Relaxed crystal structures

Pr2Co3RuSi4 (P-4m2), relaxed in r2SCAN:
{"group": "P-4m2", "cell": {"a": 4.038, "c": 9.907}, "sites": [["Pr", "2g", 0, 0.5, 0.2446], ["Co", "1a", 0, 0, 0], ["Co", "1b", 0.5, 0.5, 0], ["Co", "1c", 0.5, 0.5, 0.5], ["Ru", "1d", 0, 0, 0.5], ["Si", "2g", 0, 0.5, 0.616], ["Si", "2g", 0, 0.5, 0.8893]]}

Pr2Co3OsGe4 (P-4m2), relaxed in r2SCAN:
{"group": "P-4m2", "cell": {"a": 4.125, "c": 10.156}, "sites": [["Pr", "2g", 0, 0.5, 0.244], ["Co", "1a", 0, 0, 0], ["Co", "1b", 0.5, 0.5, 0], ["Co", "1c", 0.5, 0.5, 0.5], ["Os", "1d", 0, 0, 0.5], ["Ge", "2g", 0, 0.5, 0.6206], ["Ge", "2g", 0, 0.5, 0.8875]]}

Pr2Co3RuGe4 (P-4m2), relaxed in r2SCAN:
{"group": "P-4m2", "cell": {"a": 4.124, "c": 10.151}, "sites": [["Pr", "2g", 0, 0.5, 0.2444], ["Co", "1a", 0, 0, 0], ["Co", "1b", 0.5, 0.5, 0], ["Co", "1c", 0.5, 0.5, 0.5], ["Ru", "1d", 0, 0, 0.5], ["Ge", "2g", 0, 0.5, 0.6188], ["Ge", "2g", 0, 0.5, 0.8877]]}

Pr2Co3OsSi4 (P-4m2), relaxed in r2SCAN:
{"group": "P-4m2", "cell": {"a": 4.042, "c": 9.923}, "sites": [["Pr", "2g", 0, 0.5, 0.2439], ["Co", "1a", 0, 0, 0], ["Co", "1b", 0.5, 0.5, 0], ["Co", "1c", 0.5, 0.5, 0.5], ["Os", "1d", 0, 0, 0.5], ["Si", "2g", 0, 0.5, 0.6176], ["Si", "2g", 0, 0.5, 0.8894]]}

Pr2Mn3CoSi4 (P-4m2), relaxed in r2SCAN:
{"group": "P-4m2", "cell": {"a": 4.098, "c": 10.365}, "sites": [["Pr", "2g", 0, 0.5, 0.2572], ["Mn", "1a", 0, 0, 0], ["Mn", "1b", 0.5, 0.5, 0], ["Mn", "1c", 0.5, 0.5, 0.5], ["Co", "1d", 0, 0, 0.5], ["Si", "2g", 0, 0.5, 0.6194], ["Si", "2g", 0, 0.5, 0.8611]]}
